Relaxed structures from a DFT study of these cases:
- an O vacancy with added NH near the interface of amorphous SiO2 on amorphous InGaZnO4 (model 2)
- an O vacancy near the interface of amorphous SiO2 on amorphous InGaZnO4 (model 2)

They can include metastable forms and reference structures, such as a clean host or a free molecule. Learned potentials proposed many of the starting structures, and made any amorphous part.

A periodic cell (Ga20HIn20NO149Si35Zn20, charge +2), relaxed in HSE06:
246
Lattice="11 0 0 0 11 0 0 0 26.7144" pbc="T T T"
In 8.361 5.685 0.031
In 0.017 9.012 0.021
O 6.966 1.403 0.131
O 3.566 9.024 0.118
Zn 9.014 1.13 0.179
O 7.237 3.895 0.543
Zn 10.734 3.484 0.605
O 6.74 6.856 0.729
Zn 5.873 0.07 0.863
O 6.827 9.419 0.888
O 9.755 10.525 0.942
Ga 2.578 10.482 1.051
Zn 2.72 7.534 1.201
O 9.822 7.827 1.314
Zn 2.385 2.563 1.683
O 4.012 6.227 1.719
O 4.246 0.013 1.776
O 9.533 2.37 1.766
O 1.501 9.148 1.793
O 1.018 4.057 2.02
O 1.642 0.839 2.079
O 9.076 5.325 2.06
In 8.547 9.204 2.208
Zn 10.777 6.496 2.268
Zn 10.588 0.72 2.357
In 7.944 3.443 2.579
In 5.786 6.626 2.582
O 3.492 3.293 3.036
O 1.535 6.793 2.952
In 2.905 5.239 3.195
O 6.642 2.05 3.397
O 7.502 7.647 3.439
Ga 4.59 10.27 3.454
O 8.991 10.78 3.505
Ga 1.679 8.556 3.597
O 6.822 5.078 3.688
O 3.577 8.753 3.714
In 0.145 3.578 3.819
Ga 8.549 6.002 3.793
O 6.384 10.212 3.763
Zn 4.846 2.403 4.038
Zn 1.959 0.728 4.069
Ga 7.446 0.662 4.312
O 0.267 1.615 4.259
O 9.227 4.042 4.38
O 4.514 6.257 4.423
O 10.118 6.719 4.404
O 3.854 0.621 4.486
O 0.961 9.973 4.583
Zn 10.151 0.123 5.099
O 1.611 4.616 5.114
Zn 6.895 8.694 5.065
Ga 5.803 5.172 5.368
Ga 3.77 7.712 5.429
O 1.845 7.771 5.549
O 8.634 1.31 5.605
O 4.625 3.674 5.651
O 5.046 9.02 5.969
In 0.305 6.304 6.052
O 8.29 9.503 6.141
Ga 2.837 3.618 6.169
O 6.751 6.729 6.207
O 6.141 0.943 6.308
In 9.07 3.235 6.359
Ga 1.146 9.458 6.415
In 4.26 0.12 6.526
O 2.566 1.801 6.504
O 7.094 4.222 6.469
O 0.038 10.943 6.891
O 4.095 6.635 7.002
O 9.631 5.323 7.117
Zn 7.843 0.301 7.202
O 10.975 3.009 7.206
Ga 0.93 1.456 7.343
Zn 6.157 2.659 7.251
O 2.708 9.862 7.311
Ga 7.84 5.755 7.357
Zn 5.621 7.798 7.457
O 10.903 8.341 7.468
Ga 9.067 8.747 7.563
O 2.72 4.117 7.978
O 8.114 2.199 8.056
O 1.258 6.213 8.059
Ga 3.121 5.971 8.352
Zn 0.598 4.364 8.471
O 8.271 7.344 8.517
O 4.382 0.621 8.667
O 8.454 10.05 8.779
Zn 3.281 2.402 8.871
O 5.411 3.02 9.006
O 1.452 1.504 9.126
Ga 0.85 7.832 9.104
O 5.495 8.703 9.086
O 7.385 5.063 9.176
In 3.636 9.709 9.185
O 2.728 7.742 9.6
Ga 8.478 2.635 9.734
Ga 5.734 4.589 9.848
O 4.295 5.745 9.817
Zn 10.053 10.367 9.811
Ga 8.839 6.069 9.883
O 10.55 6.879 10.084
O 0.725 9.513 10.073
O 9.531 4.177 10.226
In 7.179 8.808 10.241
O 9.648 1.258 10.377
N 0.004 3.95 10.383
Ga 0.369 2.055 10.471
In 5.209 1.294 10.57
O 3.593 2.642 10.837
H 10.886 6.699 11.018
O 7.261 2.225 11.075
Ga 3.788 7.133 11.144
O 3.67 10.666 11.101
O 8.06 6.933 11.331
O 6.349 10.578 11.269
O 8.924 9.534 11.427
O 5.679 4.58 11.8
O 5.475 7.787 11.822
In 1.72 10.285 11.794
In 8.155 0.442 11.89
Ga 3.742 4.046 11.904
O 0.861 1.228 11.999
Zn 0.012 4.643 12.233
O 3.106 5.795 12.272
O 2.91 8.476 12.332
O 0.007 6.521 12.509
In 4.773 9.65 12.616
In 9.551 8.009 12.663
Zn 6.882 3.202 12.804
In 6.662 6.244 12.821
O 5.55 1.949 13.195
Zn 1.579 7.379 13.216
O 2.76 3.564 13.399
O 0.336 9.099 13.365
O 8.03 4.5 13.612
O 10.501 3.526 13.694
O 8.548 0.652 13.816
In 1.26 2.05 13.835
O 2.069 10.937 13.875
O 8.126 7.241 14.004
O 5.361 10.575 14.28
In 3.269 5.238 14.448
O 5.183 6.275 14.433
Si 5.322 1.151 14.594
Si 9.251 4.031 14.64
Si 0.923 10.059 14.58
O 10.796 0.123 15.046
O 8.934 9.306 15.034
O 2.01 6.731 15.099
Si 9.178 10.909 15.072
O 3.894 1.613 15.228
Si 8.078 8.002 15.446
O 8.671 2.854 15.554
O 3.96 8.318 15.631
O 6.367 1.632 15.749
O 1.55 2.753 15.685
O 9.779 5.158 15.701
Si 5.21 7.304 15.728
O 6.52 8.212 15.78
O 1.427 9.169 15.817
Si 2.448 7.963 16.111
Si 3.039 2.555 16.19
O 3.798 4.099 16.222
Si 7.799 1.832 16.449
O 8.588 0.426 16.464
O 8.735 7.258 16.687
O 5.012 6.317 16.986
Si 9.372 5.835 17.133
Si 4.606 4.838 17.487
O 3.037 2.029 17.684
O 2.481 7.624 17.661
O 5.894 3.998 17.835
O 8.295 4.939 17.914
O 7.775 2.339 17.974
O 10.551 6.181 18.173
O 0.674 0.849 18.444
Si 7.344 3.79 18.52
O 3.607 4.887 18.715
Si 1.938 1.829 18.842
O 1.343 3.249 19.309
Si 2.538 7.973 19.251
O 9.847 9.811 19.261
O 2.951 9.505 19.497
Si 10.807 0.093 19.603
Si 10.823 6.575 19.739
O 1.097 7.555 19.812
O 2.85 1.131 19.979
O 3.621 7.091 20.038
O 7.288 3.835 20.116
Si 3.76 5.503 20.219
O 9.862 1.162 20.386
O 9.641 7.457 20.412
O 0.075 5.19 20.547
Si 9.254 9.02 20.594
Si 2.525 10.661 20.557
Si 1.212 4.044 20.712
O 0.928 10.571 20.659
O 5.218 5.264 20.79
O 7.667 9.08 20.947
O 2.602 4.8 21.082
Si 6.458 4.434 21.377
Si 9.357 0.601 21.829
O 0.947 2.904 21.82
O 9.789 9.991 21.834
O 7.742 0.543 21.952
O 3.177 10.539 21.996
O 7.367 5.434 22.218
Si 7.221 10.007 22.231
O 5.851 3.227 22.25
O 5.631 9.872 22.305
O 10.024 1.514 22.975
Si 4.399 10.608 23.022
Si 0.442 2.266 23.205
O 8.815 7.369 23.346
O 4.887 1.085 23.429
O 9.623 4.961 23.414
Si 8.261 5.848 23.493
Si 5.309 2.617 23.62
O 7.825 9.682 23.71
O 1.381 1.214 24.023
O 3.956 3.355 24.179
O 0.465 3.462 24.275
O 0.942 5.986 24.288
Si 8.873 8.626 24.362
O 3.903 9.877 24.36
Si 10.776 4.883 24.511
O 6.459 2.816 24.755
O 3.235 7.314 24.788
O 10.307 9.137 24.817
O 7.529 5.599 24.881
Si 4.028 8.618 25.343
Si 2.071 6.352 25.381
O 5.606 8.275 25.44
Si 1.22 1.251 25.645
Si 3.47 3.51 25.703
O 8.19 8.122 25.78
O 2.768 4.944 25.918
O 10.227 4.902 26.06
O 10.808 1.802 26.209
O 2.391 2.349 26.249
O 1.556 10.785 26.233
Si 6.358 2.867 26.371
Si 6.767 8.193 26.524
O 1.337 7.132 26.591
O 4.757 3.154 26.67

A periodic cell (Ga20HIn20NO149Si35Zn20, charge +2), relaxed in HSE06:
246
Lattice="11 0 0 0 11 0 0 0 26.7144" pbc="T T T"
O 1.364 6.973 0.026
In 0.021 9.1 0.019
O 3.596 9.093 0.093
Zn 8.972 1.12 0.165
O 6.964 1.362 0.15
O 7.206 3.881 0.545
Zn 10.68 3.422 0.56
O 6.737 6.841 0.672
Zn 5.891 0.017 0.901
O 6.896 9.406 0.869
O 9.768 10.56 0.947
Ga 2.58 10.555 1.034
Zn 2.805 7.648 1.226
O 9.936 7.857 1.314
O 9.475 2.376 1.713
Zn 2.325 2.662 1.67
Zn 0.06 6.306 1.651
O 4.048 6.31 1.736
O 4.246 0.04 1.767
O 1.533 9.184 1.753
O 0.919 4.155 1.939
O 1.635 0.907 2.027
O 9.114 5.376 1.98
In 8.628 9.21 2.213
Zn 10.559 0.791 2.367
In 7.972 3.517 2.595
In 5.844 6.694 2.563
O 3.417 3.388 3.033
O 1.456 6.799 2.968
In 2.95 5.37 3.249
O 6.636 2.133 3.386
O 7.537 7.723 3.384
Ga 4.568 10.294 3.454
O 8.968 10.841 3.488
Ga 1.61 8.566 3.568
O 6.886 5.171 3.656
Ga 8.684 6.114 3.703
O 3.533 8.79 3.687
O 6.367 10.269 3.735
In 0.217 3.672 3.845
Zn 1.946 0.768 4.026
Zn 4.823 2.478 3.971
O 0.254 1.68 4.177
Ga 7.413 0.724 4.301
O 9.29 4.165 4.342
O 3.847 0.686 4.432
O 4.555 6.354 4.431
O 0.934 10.025 4.526
O 9.943 6.969 4.67
Zn 6.938 8.756 5.039
Zn 10.116 0.188 5.075
O 1.658 4.733 5.076
Ga 5.868 5.256 5.32
Ga 3.766 7.806 5.424
O 1.845 7.856 5.533
O 8.614 1.405 5.577
O 4.669 3.765 5.581
O 5.046 9.115 5.925
In 0.302 6.442 6.049
Ga 2.884 3.709 6.111
O 8.292 9.631 6.113
O 6.753 6.83 6.201
O 6.142 1.043 6.281
In 9.035 3.316 6.321
O 2.592 1.888 6.391
O 7.123 4.329 6.446
Ga 1.137 9.549 6.374
In 4.258 0.218 6.475
O 0.052 0.049 6.82
O 0.01 3.1 6.948
O 4.052 6.766 7.035
Zn 7.841 0.431 7.208
Ga 0.954 1.565 7.223
Zn 6.181 2.765 7.215
O 9.633 5.337 7.236
O 2.701 9.965 7.259
Ga 7.843 5.875 7.369
Zn 5.615 7.892 7.424
O 10.906 8.456 7.455
Ga 9.072 8.867 7.532
O 2.74 4.215 7.888
O 8.116 2.331 8.105
O 1.194 6.294 8.056
Zn 0.317 4.518 8.228
Ga 3.047 6.034 8.33
O 8.325 7.456 8.501
O 4.356 0.71 8.603
O 8.394 10.158 8.739
Zn 3.276 2.56 8.836
O 1.469 1.726 8.992
O 5.414 3.13 8.958
O 5.455 8.797 9.047
O 7.251 5.303 9.146
Ga 0.764 7.949 9.121
In 3.594 9.79 9.135
O 2.645 7.844 9.578
Ga 8.498 2.717 9.833
Ga 5.676 4.709 9.81
O 4.114 5.719 9.897
Ga 8.812 6.14 9.911
Zn 9.873 10.535 9.939
O 10.915 4.022 10.123
O 10.525 6.995 10.147
O 0.562 9.629 10.062
In 7.147 8.969 10.162
O 9.726 1.413 10.325
In 5.228 1.376 10.397
Ga 0.386 2.171 10.352
N 9.495 4.313 10.493
O 3.665 2.736 10.805
O 3.495 10.723 11.024
O 7.221 2.208 11.127
H 10.814 6.74 11.079
Ga 3.572 7.227 11.153
O 7.942 7.098 11.302
O 6.127 10.63 11.255
O 8.72 9.752 11.46
Ga 3.688 4.229 11.777
O 5.695 4.699 11.812
O 5.247 7.876 11.79
In 1.56 10.368 11.752
O 0.992 1.43 11.867
O 2.96 5.881 12.297
O 2.677 8.53 12.34
In 7.675 0.456 12.36
Zn 9.894 4.753 12.427
O 10.708 6.53 12.601
In 9.414 8.197 12.644
In 4.529 9.72 12.557
Zn 6.854 3.368 12.775
In 6.491 6.504 12.764
Zn 1.374 7.311 13.203
O 0.213 9.184 13.342
O 3.039 3.567 13.367
O 6.182 1.737 13.48
In 1.368 2.218 13.704
O 10.465 3.311 13.725
O 8.219 4.421 13.699
O 1.915 0.065 13.837
O 8.017 7.369 13.999
O 8.368 10.704 14.07
O 5.229 10.479 14.254
In 3.273 5.244 14.468
O 5.186 6.313 14.474
Si 0.846 10.11 14.565
Si 5.431 0.992 14.733
Si 9.289 3.726 14.791
O 4.016 1.691 15.103
O 1.988 6.723 15.063
O 10.7 0.019 15.22
Si 9.181 10.486 15.418
O 8.515 2.541 15.558
O 1.693 2.919 15.562
Si 8.054 7.759 15.594
O 3.951 8.329 15.649
O 9.193 8.886 15.719
O 1.465 9.188 15.717
Si 5.202 7.331 15.788
O 9.925 4.73 15.902
O 6.533 8.203 15.916
O 6.301 1.201 16.078
Si 3.142 2.582 16.11
Si 2.426 7.964 16.059
O 3.93 4.089 16.244
Si 7.764 1.557 16.628
O 8.375 6.589 16.625
O 8.609 0.199 16.728
O 4.934 6.351 17.039
Si 9.44 5.536 17.232
O 3.04 1.922 17.546
O 6.258 4.147 17.517
Si 4.812 4.804 17.462
O 2.378 7.619 17.606
O 7.718 2.151 18.115
O 10.567 6.291 18.105
O 8.707 4.567 18.274
O 0.687 0.811 18.388
Si 7.416 3.663 18.558
Si 1.976 1.775 18.742
O 4.031 4.611 18.829
O 1.411 3.209 19.215
Si 2.552 7.918 19.19
O 9.888 9.771 19.249
O 2.996 9.434 19.479
Si 10.84 0.064 19.567
Si 10.85 6.562 19.701
O 3.684 6.983 19.824
O 1.152 7.497 19.845
O 2.904 1.08 19.866
O 6.987 3.775 20.078
Si 3.847 5.442 20.223
O 9.894 1.135 20.346
O 0.067 5.126 20.43
O 9.685 7.434 20.417
Si 2.574 10.631 20.492
Si 1.225 4.005 20.615
Si 9.3 8.996 20.59
O 0.977 10.557 20.613
O 7.713 9.055 20.943
O 2.588 4.798 20.977
O 5.16 5.369 21.11
Si 6.409 4.419 21.438
Si 9.39 0.589 21.796
O 0.973 2.885 21.751
O 9.836 9.983 21.818
O 7.775 0.522 21.926
O 3.238 10.569 21.928
O 7.498 5.339 22.142
Si 7.261 9.987 22.219
O 5.864 3.182 22.304
O 5.673 9.837 22.295
O 10.044 1.53 22.927
Si 4.425 10.566 22.991
Si 0.473 2.265 23.15
O 8.837 7.359 23.301
O 9.717 4.983 23.379
Si 8.326 5.821 23.433
O 4.926 1.016 23.478
Si 5.323 2.556 23.658
O 7.874 9.674 23.698
O 1.386 1.196 23.979
O 3.958 3.284 24.195
O 0.522 3.457 24.23
Si 8.912 8.599 24.337
O 3.857 9.785 24.27
O 1.007 5.976 24.356
Si 10.834 4.873 24.503
O 6.465 2.781 24.791
O 7.558 5.55 24.797
O 10.349 9.098 24.8
O 3.263 7.265 24.916
Si 4.053 8.617 25.34
O 5.641 8.325 25.421
Si 2.12 6.276 25.482
Si 1.192 1.233 25.599
Si 3.477 3.428 25.718
O 8.225 8.077 25.746
O 2.815 4.869 25.973
O 10.24 4.889 26.038
O 10.767 1.777 26.136
O 2.359 2.308 26.234
O 1.533 10.771 26.202
Si 6.348 2.815 26.403
Si 6.808 8.196 26.498
O 4.742 3.056 26.699
In 8.314 5.63 26.682

A periodic cell (Ga20HIn20NO149Si35Zn20, charge +1, net moment 1 μB), relaxed in HSE06:
246
Lattice="11 0 0 0 11 0 0 0 26.7144" pbc="T T T"
In 0.034 9.068 0.041
O 3.587 9.078 0.105
Zn 9.037 1.181 0.199
O 6.987 1.417 0.174
O 7.246 3.912 0.53
Zn 10.758 3.529 0.591
O 6.745 6.861 0.692
Zn 5.906 0.067 0.888
O 6.883 9.435 0.875
O 9.786 10.59 0.965
Ga 2.591 10.546 1.061
Zn 2.732 7.599 1.203
O 9.842 7.914 1.341
O 9.555 2.434 1.75
Zn 2.381 2.608 1.712
O 4.029 6.29 1.698
O 4.269 0.051 1.766
O 1.517 9.203 1.78
O 1.028 4.109 2.003
O 9.092 5.375 2.018
O 1.67 0.885 2.105
In 8.572 9.287 2.249
Zn 10.786 6.56 2.264
Zn 10.605 0.787 2.397
In 7.963 3.489 2.584
In 5.8 6.697 2.561
O 1.553 6.862 2.927
O 3.515 3.368 3.015
In 2.914 5.309 3.182
O 6.663 2.111 3.407
O 7.517 7.708 3.411
Ga 4.613 10.32 3.452
O 8.979 10.889 3.525
O 6.826 5.144 3.643
Ga 1.686 8.623 3.594
O 3.587 8.812 3.691
In 0.139 3.652 3.807
Ga 8.559 6.056 3.762
O 6.41 10.277 3.75
Zn 4.867 2.471 4.015
Zn 1.973 0.824 4.145
O 0.248 1.685 4.228
Ga 7.424 0.747 4.404
O 9.225 4.125 4.369
O 4.514 6.329 4.403
O 10.131 6.785 4.358
O 3.9 0.686 4.463
O 0.973 10.047 4.567
Zn 10.126 0.194 5.119
O 1.607 4.692 5.064
Zn 6.936 8.762 5.066
Ga 5.81 5.249 5.327
Ga 3.777 7.791 5.414
O 1.85 7.841 5.523
O 4.639 3.742 5.605
O 8.665 1.447 5.654
O 5.054 9.113 5.938
In 0.281 6.39 6.041
Ga 2.841 3.671 6.087
O 6.739 6.862 6.128
O 8.341 9.64 6.082
O 6.188 1.055 6.263
O 2.501 1.858 6.321
In 9.083 3.373 6.412
O 7.094 4.351 6.42
Ga 1.149 9.532 6.401
In 4.316 0.175 6.492
O 0.043 0.019 6.87
O 4.093 6.74 6.995
O 9.588 5.426 7.065
Zn 6.194 2.803 7.239
Zn 7.885 0.512 7.266
Ga 0.948 1.528 7.319
O 10.994 3.099 7.272
Ga 7.81 5.924 7.321
O 2.722 9.957 7.261
Zn 5.626 7.884 7.441
O 10.899 8.409 7.424
Ga 9.085 8.916 7.543
O 2.789 4.175 7.877
O 1.23 6.257 8.008
O 8.083 2.423 8.143
Ga 3.086 6.038 8.298
Zn 0.669 4.424 8.514
O 8.286 7.519 8.463
O 4.441 0.689 8.604
O 8.398 10.225 8.734
Zn 3.345 2.517 8.848
O 1.645 1.458 9.029
O 5.445 3.133 8.998
O 7.144 5.403 9.05
O 5.44 8.818 9.042
Ga 0.711 7.859 9.11
In 3.573 9.803 9.155
O 2.598 7.847 9.569
O 4.121 5.774 9.844
Ga 8.541 2.766 9.869
Ga 5.644 4.709 9.909
Ga 8.655 6.144 9.909
O 10.483 6.748 10.019
Zn 9.861 10.638 9.974
O 9.898 1.556 10.102
In 7.136 9.043 10.14
O 0.391 9.462 10.123
In 5.284 1.416 10.415
Ga 0.616 2.066 10.415
N 1.122 3.905 10.394
O 9.127 4.402 10.616
O 3.728 2.762 10.829
H 10.734 6.58 10.98
O 3.396 10.666 11.041
O 7.307 2.109 11.145
Ga 3.565 7.159 11.121
O 7.927 7.249 11.246
O 6.06 10.624 11.281
Ga 2.672 4.056 11.534
O 8.709 9.847 11.473
O 5.997 4.785 11.751
O 5.192 7.863 11.807
In 1.489 10.171 11.77
O 0.801 1.137 11.962
O 2.867 5.809 12.236
Zn 9.868 4.675 12.416
O 2.638 8.423 12.352
In 7.588 0.408 12.457
O 10.651 6.469 12.517
In 9.412 8.204 12.572
In 4.447 9.688 12.565
Zn 6.891 3.386 12.713
In 6.513 6.525 12.718
Zn 1.348 7.141 13.16
O 2.533 3.516 13.295
O 0.179 9.079 13.367
O 6.214 1.776 13.518
O 10.379 3.19 13.726
O 8.222 4.42 13.742
In 1.17 1.98 13.811
O 1.946 10.892 13.916
O 8.033 7.384 13.954
O 8.347 10.649 14.136
O 5.232 10.498 14.208
In 3.324 5.117 14.272
O 5.173 6.233 14.416
Si 0.834 9.966 14.602
Si 5.425 0.999 14.724
Si 9.25 3.681 14.809
O 2.014 6.565 15.011
O 4.014 1.727 15.055
O 10.704 10.923 15.239
Si 9.17 10.431 15.47
O 8.462 2.522 15.604
Si 8.027 7.718 15.558
O 3.91 8.248 15.587
O 1.587 2.629 15.676
Si 5.168 7.254 15.722
O 1.375 8.993 15.749
O 6.492 8.139 15.848
O 9.151 8.839 15.798
O 9.941 4.663 15.912
Si 2.405 7.804 16.014
O 6.274 1.13 16.095
Si 3.093 2.504 16.118
O 3.819 4.056 16.194
O 8.327 6.511 16.553
Si 7.73 1.513 16.654
O 8.622 0.186 16.768
O 4.93 6.286 16.986
Si 9.393 5.486 17.204
Si 4.729 4.752 17.412
O 6.153 4.047 17.518
O 3.134 1.895 17.59
O 2.405 7.48 17.573
O 7.656 2.1 18.145
O 10.491 6.261 18.097
O 8.624 4.529 18.228
O 0.733 0.771 18.393
Si 7.345 3.622 18.547
Si 2.024 1.737 18.751
O 3.953 4.624 18.793
Si 2.533 7.876 19.137
O 1.442 3.167 19.217
O 9.893 9.754 19.255
O 2.959 9.406 19.399
Si 10.864 0.036 19.565
Si 10.822 6.534 19.68
O 3.662 6.989 19.839
O 1.123 7.473 19.784
O 2.924 1.033 19.895
O 6.978 3.773 20.082
Si 3.827 5.439 20.199
O 9.932 1.119 20.347
O 0.067 5.095 20.398
O 9.68 7.415 20.426
Si 2.58 10.567 20.475
Si 1.233 3.982 20.604
Si 9.306 8.982 20.599
O 0.985 10.509 20.616
O 2.585 4.789 20.977
O 7.719 9.056 20.956
O 5.157 5.377 21.059
Si 6.402 4.441 21.432
O 0.986 2.868 21.747
Si 9.422 0.58 21.798
O 9.849 9.969 21.825
O 7.807 0.531 21.922
O 3.245 10.443 21.907
O 7.474 5.37 22.152
Si 7.28 10.003 22.229
O 5.846 3.224 22.312
O 5.692 9.875 22.313
O 10.078 1.513 22.933
Si 4.417 10.579 22.984
Si 0.496 2.271 23.159
O 8.834 7.372 23.318
O 4.842 1.074 23.397
O 9.707 4.992 23.361
Si 8.32 5.833 23.445
Si 5.286 2.59 23.653
O 7.883 9.693 23.71
O 1.417 1.226 24.009
O 3.948 3.348 24.21
O 0.53 3.485 24.208
O 1.002 6.006 24.285
O 3.893 9.855 24.312
Si 8.914 8.615 24.354
Si 10.837 4.899 24.479
O 6.44 2.758 24.784
O 7.573 5.558 24.819
O 3.294 7.308 24.822
O 10.343 9.123 24.822
Si 4.057 8.642 25.345
Si 2.105 6.372 25.405
O 5.646 8.343 25.433
Si 1.226 1.283 25.633
Si 3.475 3.522 25.735
O 8.221 8.089 25.759
O 10.254 4.914 26.012
O 2.782 4.958 25.95
O 10.809 1.848 26.165
O 1.558 10.824 26.238
O 2.389 2.37 26.259
Si 6.36 2.862 26.397
Si 6.806 8.212 26.516
O 1.354 7.164 26.592
O 4.762 3.162 26.698
In 8.365 5.681 26.704

A periodic cell (Ga20HIn20NO149Si35Zn20, charge +1, net moment 1 μB), relaxed in HSE06:
246
Lattice="11 0 0 0 11 0 0 0 26.7144" pbc="T T T"
In 8.358 5.691 0.041
O 6.965 1.405 0.13
In 0.006 9.037 0.055
O 3.545 9.058 0.118
Zn 9.018 1.145 0.2
O 7.233 3.896 0.524
Zn 10.724 3.504 0.595
O 6.735 6.866 0.728
Zn 5.879 0.088 0.896
O 6.822 9.43 0.903
O 9.754 10.549 0.978
Ga 2.558 10.523 1.086
Zn 2.697 7.571 1.209
O 9.793 7.853 1.327
Zn 2.358 2.567 1.701
O 3.995 6.264 1.7
O 4.243 0.029 1.779
O 9.525 2.398 1.758
O 1.481 9.171 1.798
O 1.006 4.079 2.002
O 1.644 0.856 2.137
O 9.071 5.327 2.051
In 8.524 9.228 2.248
Zn 10.748 6.535 2.296
Zn 10.574 0.737 2.407
In 7.912 3.432 2.575
In 5.76 6.66 2.58
O 1.516 6.828 2.948
O 3.509 3.335 2.981
In 2.876 5.261 3.17
O 6.621 2.028 3.378
O 7.487 7.648 3.446
Ga 4.571 10.277 3.455
O 8.939 10.799 3.538
O 6.78 5.079 3.637
Ga 1.659 8.595 3.614
O 3.556 8.767 3.714
In 0.083 3.608 3.779
Ga 8.516 5.991 3.785
O 6.361 10.195 3.778
Zn 4.824 2.406 4.001
Zn 1.923 0.823 4.22
O 0.172 1.646 4.218
Ga 7.375 0.667 4.393
O 9.172 4.058 4.373
O 4.466 6.267 4.408
O 10.093 6.715 4.386
O 3.86 0.634 4.485
O 0.935 10.013 4.595
Zn 10.104 0.13 5.125
O 1.559 4.631 5.066
Zn 6.896 8.694 5.108
Ga 5.758 5.161 5.317
Ga 3.739 7.723 5.438
O 1.814 7.803 5.535
O 8.616 1.336 5.634
O 4.594 3.661 5.588
In 0.317 6.317 6.008
O 5.027 9.021 5.983
Ga 2.794 3.612 6.116
O 6.672 6.752 6.131
O 6.153 0.968 6.238
O 8.279 9.572 6.169
O 2.358 1.814 6.286
In 9.014 3.231 6.372
O 7.067 4.245 6.404
Ga 1.109 9.512 6.433
In 4.296 0.08 6.496
O 0.001 10.994 6.899
O 3.998 6.668 7.014
O 9.561 5.317 7.056
Zn 6.139 2.703 7.216
Zn 7.83 0.364 7.269
Ga 7.757 5.815 7.306
O 2.691 9.908 7.278
Ga 0.878 1.513 7.403
O 10.838 3.022 7.427
Zn 5.568 7.753 7.482
O 10.891 8.38 7.462
Ga 9.058 8.843 7.616
O 2.84 4.082 7.886
O 1.123 6.104 8.03
O 8.025 2.241 8.117
Ga 2.988 5.912 8.306
O 8.3 7.365 8.394
Zn 10.834 4.64 8.519
O 4.425 0.622 8.589
O 8.333 10.081 8.848
Zn 3.312 2.473 8.882
O 5.421 3.078 8.967
O 7.09 5.337 9.041
O 1.631 1.416 9.091
Ga 0.716 7.827 9.114
O 5.424 8.704 9.077
In 3.584 9.72 9.158
O 2.564 7.783 9.537
Ga 8.577 2.635 9.798
O 4.097 5.739 9.825
Ga 8.613 6.117 9.85
Ga 5.6 4.648 9.894
O 10.488 6.692 9.976
Zn 9.752 10.541 10.107
O 9.927 1.449 10.176
O 9.38 4.337 10.153
O 0.291 9.357 10.234
In 7.006 8.966 10.332
In 5.337 1.388 10.354
Ga 0.648 1.956 10.52
O 3.776 2.684 10.846
H 10.752 6.59 10.949
O 3.407 10.558 11.037
O 7.331 2.127 11.114
N 0.99 3.731 11.109
Ga 3.691 7.086 11.129
O 7.999 7.162 11.246
O 6.027 10.649 11.296
O 8.613 9.774 11.643
Ga 2.803 3.921 11.696
O 5.958 4.78 11.71
In 1.531 10.062 11.749
O 5.322 7.875 11.852
Zn 10.457 4.559 12.032
O 0.864 1.046 12.114
O 3.033 5.697 12.291
O 2.719 8.268 12.281
O 10.781 6.457 12.438
In 7.494 0.41 12.534
In 9.53 8.132 12.539
Zn 6.919 3.405 12.647
In 4.379 9.679 12.707
In 6.668 6.424 12.772
Zn 1.462 7.051 13.163
O 0.306 9.006 13.39
O 6.162 1.904 13.543
O 2.66 3.408 13.467
O 8.113 4.703 13.537
O 10.357 3.471 13.721
O 2.408 10.485 13.801
O 8.919 0.693 13.891
In 1 2.092 13.872
O 8.117 7.506 13.966
O 5.614 10.523 14.124
In 3.46 5.098 14.314
O 5.286 6.237 14.43
Si 1.13 9.868 14.537
Si 9.147 4.079 14.649
Si 5.591 1.013 14.778
O 0.131 0.066 15.009
O 2.117 6.531 15.056
Si 9.495 10.972 15.176
O 4.132 1.515 15.259
O 8.969 9.457 15.33
O 8.293 3.014 15.506
Si 8.117 8.106 15.479
O 3.997 8.218 15.628
O 1.631 2.458 15.726
Si 5.277 7.238 15.742
O 9.795 5.078 15.766
O 1.439 8.948 15.815
O 6.551 8.19 15.874
O 6.575 1.126 16.069
Si 2.493 7.765 16.072
Si 3.148 2.411 16.155
O 3.862 3.984 16.172
O 9.148 0.741 16.538
Si 7.956 1.823 16.543
O 8.799 7.25 16.636
O 5.079 6.205 16.966
Si 9.37 5.833 17.144
Si 4.646 4.729 17.451
O 2.528 7.463 17.636
O 3.156 1.956 17.683
O 5.92 3.875 17.847
O 8.241 5.016 17.947
O 7.938 2.374 18.052
O 10.554 6.151 18.186
O 0.751 0.781 18.418
Si 7.381 3.796 18.548
O 3.645 4.815 18.679
Si 2.018 1.763 18.808
Si 2.571 7.898 19.2
O 1.408 3.179 19.281
O 9.876 9.768 19.254
O 2.984 9.437 19.426
Si 10.863 0.041 19.571
Si 10.857 6.535 19.742
O 1.131 7.514 19.79
O 2.902 1.058 19.967
O 3.65 7.036 20.011
O 7.335 3.839 20.146
Si 3.796 5.448 20.173
O 9.936 1.126 20.355
O 9.693 7.423 20.443
O 0.126 5.136 20.523
Si 2.568 10.578 20.512
Si 9.299 8.987 20.601
O 0.973 10.489 20.623
Si 1.262 3.985 20.677
O 5.254 5.246 20.753
O 2.651 4.741 21.049
O 7.711 9.05 20.954
Si 6.483 4.441 21.384
Si 9.404 0.584 21.795
O 0.994 2.859 21.797
O 9.832 9.974 21.829
O 7.786 0.531 21.898
O 3.214 10.434 21.953
O 7.36 5.465 22.23
Si 7.263 10.004 22.218
O 5.86 3.242 22.256
O 5.674 9.869 22.304
O 10.046 1.509 22.944
Si 4.416 10.588 22.995
Si 0.463 2.259 23.188
O 4.86 1.091 23.358
O 9.627 4.983 23.396
O 8.823 7.39 23.36
Si 8.267 5.869 23.499
Si 5.296 2.612 23.607
O 7.861 9.715 23.706
O 1.388 1.215 24.028
O 3.947 3.349 24.175
O 0.47 3.474 24.234
O 0.948 5.997 24.283
Si 8.885 8.647 24.377
O 3.921 9.892 24.352
Si 10.781 4.892 24.494
O 6.446 2.787 24.745
O 3.229 7.339 24.793
O 10.317 9.152 24.841
O 7.537 5.61 24.884
Si 2.069 6.371 25.385
Si 4.022 8.643 25.354
O 5.599 8.295 25.456
Si 1.212 1.268 25.65
Si 3.466 3.52 25.702
O 8.182 8.148 25.782
O 2.774 4.96 25.907
O 10.224 4.908 26.037
O 10.794 1.825 26.188
O 2.378 2.37 26.247
O 1.545 10.813 26.257
Si 6.353 2.863 26.361
Si 6.764 8.209 26.536
O 1.325 7.144 26.591
O 4.755 3.159 26.659
